Crystal record: Li2CuTaTe4 (P-42m)

Li2CuTaTe4 was modelled from Ag2CuTaTe4 (P-42m; itself a constructed crystal) by replacing Ag by Li.

PBEsol: plane-wave DFT (VASP), gave the structure
G0W0@HSE06: many-body GW (VASP), at the PBEsol geometry
PET-OMat-S: machine-learned potential, relaxed for itself

Computing times, on virtual CPUs of a shared Intel Xeon server
Method | k-points | One run
PBEsol (VASP) | 4×4×4 | not given
r2SCAN (GPAW) | 4×4×4 | 2.6 min on 2 CPUs
HSE06 (VASP) | 3×3×3 | not given
G0W0@HSE06 (VASP) | 2×2×3 | not given
evGW@r2SCAN (VASP) | 2×2×2 | not given
PET-OMat-S | n/a | under 1 s on 1 CPU
One run is the wall time to compute the 8-atom cell from scratch, at fixed geometry with those k-points, plus any analysis of its bands, orbitals and charges, which differs between methods. Semilocal runs correct the energies, forces and stresses of HSE06 (VASP) for a coarse k-mesh, and a single run's time leaves them out.

The G0W0@HSE06 k-mesh misses a band edge, which was reached by a step of 0.27 eV along the PBEsol bands. Spin-orbit coupling is left out of the properties listed below, though the crystal holds Te.

The crystal is tetragonal (P-42m). Its primitive cell in POSCAR format:
Li2CuTaTe4
1.0
6.4993 0 0
0 6.4993 0
0 0 5.8257
Cu Li Te Ta
1 2 4 1
Direct
0.5 0.5 0.5
0 0.5 0
0.5 0 0
0.7347 0.2653 0.2585
0.2653 0.2653 0.7415
0.2653 0.7347 0.2585
0.7347 0.7347 0.7415
0.5 0.5 0

At 0 K, PBEsol finds no imaginary vibration at the zone centre.

Band gap (eV): PBEsol gives 1.32, G0W0@HSE06 gives 2.60
Formation energy (eV/atom): PBEsol gives −0.464, PET-OMat-S gives −0.544
Volume per atom (Å³): PBEsol gives 30.76, PET-OMat-S gives 32.68
Mean static permittivity: PBEsol gives 6.5
Bulk modulus (GPa): PBEsol gives 12, PET-OMat-S gives 11

In PBEsol the gap is indirect; the valence edge is mainly Te p and Cu d; the conduction edge is mainly Ta d. evGW@r2SCAN tends to overestimate gaps. The self-consistent evGW@r2SCAN in the program VASP gives a band gap of 2.79 eV. The hybrid M06-2X in the program VASP has no result, as it failed a test of convergence.